Relaxed structures: R-3m Al4C3(0001) on Cmce P(010)

6 cells of Al4C3(0001) on 4 of P(010), with [1-210] along [100]; the film is strained by +3.6% and −1.3% in the plane and −0.2% along its normal. The learned potential PET-MAD placed the film on the substrate, for up to three pairs of terminations. DFT then relaxed up to 6 Å on each side of the interface, with the rest of the substrate held and the rest of the film rigid, and the same atoms of each slab alone.

The interface (72 Al, 54 C and 80 P atoms), relaxed in r2SCAN+rVV10:
206
Lattice="3.2871 0 0 0 17.9347 0 0 0 64" pbc="T T F"
P 3.279 0.436 7.362
P 1.636 1.893 7.369
P 3.279 4.92 7.362
P 1.636 6.376 7.369
P 3.279 9.404 7.362
P 1.636 10.86 7.369
P 3.279 13.887 7.362
P 1.636 15.344 7.369
P 1.636 2.674 9.459
P 3.278 4.137 9.454
P 1.636 7.158 9.459
P 3.278 8.621 9.454
P 1.636 11.642 9.459
P 3.278 13.105 9.454
P 1.636 16.125 9.459
P 3.278 17.588 9.454
P 1.644 0.387 12.674
P 0 1.855 12.674
P 1.644 4.871 12.674
P 0 6.339 12.674
P 1.644 9.354 12.674
P 0 10.822 12.674
P 1.644 13.838 12.674
P 0 15.306 12.674
P 0 2.629 14.785
P 1.644 4.097 14.785
P 0 7.112 14.785
P 1.644 8.58 14.785
P 0 11.596 14.785
P 1.644 13.064 14.785
P 0 16.08 14.785
P 1.644 17.548 14.785
P 0 0.387 18.004
P 1.644 1.855 18.004
P 0 4.871 18.004
P 1.644 6.339 18.004
P 0 9.354 18.004
P 1.644 10.822 18.004
P 0 13.838 18.004
P 1.644 15.306 18.004
P 1.644 2.629 20.115
P 0 4.097 20.115
P 1.644 7.112 20.115
P 0 8.58 20.115
P 1.644 11.596 20.115
P 0 13.064 20.115
P 1.644 16.08 20.115
P 0 17.548 20.115
P 1.644 0.387 23.334
P 0 1.855 23.334
P 1.644 4.871 23.334
P 0 6.339 23.334
P 1.644 9.354 23.334
P 0 10.822 23.334
P 1.644 13.838 23.334
P 0 15.306 23.334
P 0 2.629 25.445
P 1.644 4.097 25.445
P 0 7.112 25.445
P 1.644 8.58 25.445
P 0 11.596 25.445
P 1.644 13.064 25.445
P 0 16.08 25.445
P 1.644 17.548 25.445
P 1.654 6.167 28.455
P 0.009 9.26 28.485
P 1.652 10.736 28.534
P 0.011 4.688 28.612
P 0.009 13.728 28.659
P 1.653 15.208 28.762
P 0.01 0.267 29.044
P 1.654 1.73 29.014
P 1.655 6.984 30.546
P 0.011 8.452 30.577
P 1.652 11.394 30.687
P 0.008 12.873 30.747
P 0.011 4.249 30.834
P 1.655 2.771 31.028
P 1.652 15.743 30.956
P 0.009 17.229 31.101
Al 1.655 14.591 33.737
Al 1.655 2.595 33.754
Al 0.011 5.602 33.767
Al 1.655 8.61 33.81
Al 0.011 11.591 33.814
Al 0.011 17.595 33.755
C 1.655 0.66 34.049
C 0.011 3.642 34.018
C 1.655 6.639 34.002
C 0.012 9.636 34.037
C 1.655 12.632 34.014
C 0.011 15.618 34.007
Al 1.655 6.603 35.947
Al 0.011 15.594 35.946
Al 1.655 0.624 35.966
Al 0.011 3.607 35.953
Al 0.011 9.605 35.969
Al 1.655 12.616 35.955
C 0.011 5.654 36.948
C 1.655 2.668 36.964
C 1.655 8.646 36.957
C 0.011 11.646 36.954
C 1.655 14.628 36.95
C 0.011 17.606 36.967
Al 0.011 1.709 37.945
Al 1.655 4.694 37.94
Al 0.011 7.687 37.941
Al 1.655 10.691 37.942
Al 0.011 13.675 37.941
Al 1.655 16.654 37.945
C 0.011 1.69 39.855
C 1.655 4.679 39.855
C 0.011 7.668 39.855
C 1.655 10.657 39.855
C 0.011 13.646 39.855
C 1.655 16.635 39.855
Al 1.655 2.722 40.189
Al 0.012 5.711 40.189
Al 1.655 8.7 40.189
Al 0.012 11.689 40.189
Al 1.655 14.678 40.189
Al 0.012 17.668 40.189
Al 0.011 1.676 42.002
Al 1.654 4.665 42.002
Al 0.011 7.654 42.002
Al 1.654 10.643 42.002
Al 0.011 13.632 42.002
Al 1.654 16.621 42.002
C 1.654 2.708 42.334
C 0.011 5.697 42.334
C 1.654 8.686 42.334
C 0.011 11.675 42.334
C 1.654 14.664 42.334
C 0.011 17.653 42.334
Al 1.655 2.673 44.249
Al 0.011 5.662 44.249
Al 1.655 8.651 44.249
Al 0.011 11.64 44.249
Al 1.655 14.629 44.249
Al 0.011 17.619 44.249
C 0.012 1.701 45.238
C 1.656 4.69 45.238
C 0.012 7.679 45.238
C 1.656 10.668 45.238
C 0.012 13.657 45.238
C 1.656 16.646 45.238
Al 1.657 0.729 46.228
Al 0.013 3.718 46.228
Al 1.657 6.708 46.228
Al 0.013 9.697 46.228
Al 1.657 12.686 46.228
Al 0.013 15.675 46.228
C 1.655 0.694 48.141
C 0.011 3.683 48.141
C 1.655 6.672 48.141
C 0.011 9.661 48.141
C 1.655 12.65 48.141
C 0.011 15.639 48.141
Al 0.012 1.726 48.475
Al 1.655 4.715 48.475
Al 0.012 7.704 48.475
Al 1.655 10.693 48.475
Al 0.012 13.682 48.475
Al 1.655 16.671 48.475
Al 1.654 0.679 50.288
Al 0.011 3.668 50.288
Al 1.654 6.658 50.288
Al 0.011 9.647 50.288
Al 1.654 12.636 50.288
Al 0.011 15.625 50.288
C 0.011 1.711 50.62
C 1.654 4.7 50.62
C 0.011 7.69 50.62
C 1.654 10.679 50.62
C 0.011 13.668 50.62
C 1.654 16.657 50.62
Al 0.013 1.694 52.531
Al 1.656 4.683 52.531
Al 0.013 7.672 52.531
Al 1.656 10.661 52.531
Al 0.013 13.65 52.531
Al 1.656 16.639 52.531
C 1.656 0.733 53.51
C 0.013 3.722 53.51
C 1.656 6.711 53.51
C 0.013 9.7 53.51
C 1.656 12.689 53.51
C 0.013 15.678 53.51
Al 1.658 2.761 54.512
Al 0.015 5.751 54.512
Al 1.658 8.74 54.512
Al 0.015 11.729 54.512
Al 1.658 14.718 54.512
Al 0.015 17.707 54.512
C 1.655 2.748 56.455
C 0.011 5.737 56.455
C 1.655 8.726 56.455
C 0.011 11.716 56.455
C 1.655 14.705 56.455
C 0.011 17.694 56.455
Al 1.655 0.79 56.674
Al 0.011 3.779 56.674
Al 1.655 6.769 56.674
Al 0.011 9.758 56.674
Al 1.655 12.747 56.674
Al 0.011 15.736 56.674

The strained slab of R-3m Al4C3(0001) alone (72 Al and 54 C atoms), relaxed in r2SCAN+rVV10:
126
Lattice="3.2871 0 0 0 17.9347 0 0 0 36" pbc="T T F"
Al 1.654 2.623 6.571
Al 0.01 5.612 6.571
Al 1.654 8.601 6.571
Al 0.01 11.59 6.571
Al 1.654 14.579 6.571
Al 0.01 17.568 6.571
C 1.654 0.663 6.78
C 0.011 3.652 6.78
C 1.654 6.642 6.781
C 0.01 9.631 6.781
C 1.654 12.62 6.781
C 0.01 15.609 6.78
Al 1.654 0.638 8.718
Al 0.011 3.627 8.718
Al 1.654 6.616 8.718
Al 0.011 9.605 8.718
Al 1.654 12.594 8.718
Al 0.011 15.583 8.718
C 1.654 2.671 9.717
C 0.011 5.66 9.717
C 1.654 8.649 9.717
C 0.011 11.639 9.718
C 1.654 14.627 9.717
C 0.011 17.616 9.717
Al 0.011 1.716 10.706
Al 1.654 4.705 10.706
Al 0.011 7.694 10.706
Al 1.654 10.683 10.706
Al 0.011 13.673 10.706
Al 1.654 16.661 10.706
C 0.01 1.696 12.618
C 1.654 4.685 12.618
C 0.01 7.674 12.618
C 1.654 10.663 12.618
C 0.01 13.652 12.618
C 1.654 16.641 12.618
Al 1.654 2.728 12.952
Al 0.011 5.717 12.952
Al 1.654 8.706 12.952
Al 0.011 11.695 12.952
Al 1.654 14.684 12.952
Al 0.011 17.673 12.952
Al 0.01 1.681 14.765
Al 1.653 4.67 14.765
Al 0.01 7.66 14.765
Al 1.653 10.649 14.765
Al 0.01 13.638 14.765
Al 1.653 16.627 14.765
C 1.653 2.714 15.096
C 0.01 5.703 15.096
C 1.653 8.692 15.096
C 0.01 11.681 15.096
C 1.653 14.67 15.096
C 0.01 17.659 15.096
Al 1.654 2.679 17.011
Al 0.01 5.668 17.011
Al 1.654 8.657 17.011
Al 0.01 11.646 17.011
Al 1.654 14.635 17.011
Al 0.01 17.624 17.011
C 0.011 1.707 18
C 1.655 4.696 18
C 0.011 7.685 18
C 1.655 10.674 18
C 0.011 13.663 18
C 1.655 16.652 18
Al 1.656 0.735 18.99
Al 0.012 3.724 18.99
Al 1.656 6.713 18.99
Al 0.012 9.702 18.99
Al 1.656 12.691 18.99
Al 0.012 15.681 18.99
C 1.654 0.699 20.904
C 0.01 3.688 20.904
C 1.654 6.678 20.904
C 0.01 9.667 20.904
C 1.654 12.656 20.904
C 0.01 15.645 20.904
Al 0.011 1.732 21.238
Al 1.654 4.721 21.238
Al 0.011 7.71 21.238
Al 1.654 10.699 21.238
Al 0.011 13.688 21.238
Al 1.654 16.677 21.238
Al 1.653 0.685 23.05
Al 0.01 3.674 23.05
Al 1.653 6.663 23.05
Al 0.01 9.652 23.05
Al 1.653 12.642 23.05
Al 0.01 15.631 23.05
C 0.01 1.717 23.382
C 1.653 4.706 23.382
C 0.01 7.695 23.382
C 1.653 10.685 23.382
C 0.01 13.674 23.382
C 1.653 16.663 23.382
Al 0.011 1.7 25.293
Al 1.655 4.689 25.293
Al 0.011 7.678 25.293
Al 1.655 10.667 25.293
Al 0.011 13.656 25.293
Al 1.655 16.645 25.293
C 1.655 0.739 26.272
C 0.012 3.728 26.272
C 1.655 6.717 26.272
C 0.012 9.706 26.272
C 1.655 12.695 26.272
C 0.012 15.684 26.272
Al 1.657 2.767 27.274
Al 0.014 5.756 27.274
Al 1.657 8.746 27.274
Al 0.014 11.735 27.274
Al 1.657 14.724 27.274
Al 0.014 17.713 27.274
C 1.654 2.754 29.217
C 0.01 5.743 29.217
C 1.654 8.732 29.217
C 0.01 11.722 29.217
C 1.654 14.711 29.217
C 0.01 17.7 29.217
Al 1.654 0.796 29.437
Al 0.01 3.785 29.437
Al 1.654 6.774 29.437
Al 0.01 9.763 29.437
Al 1.654 12.752 29.437
Al 0.01 15.742 29.437
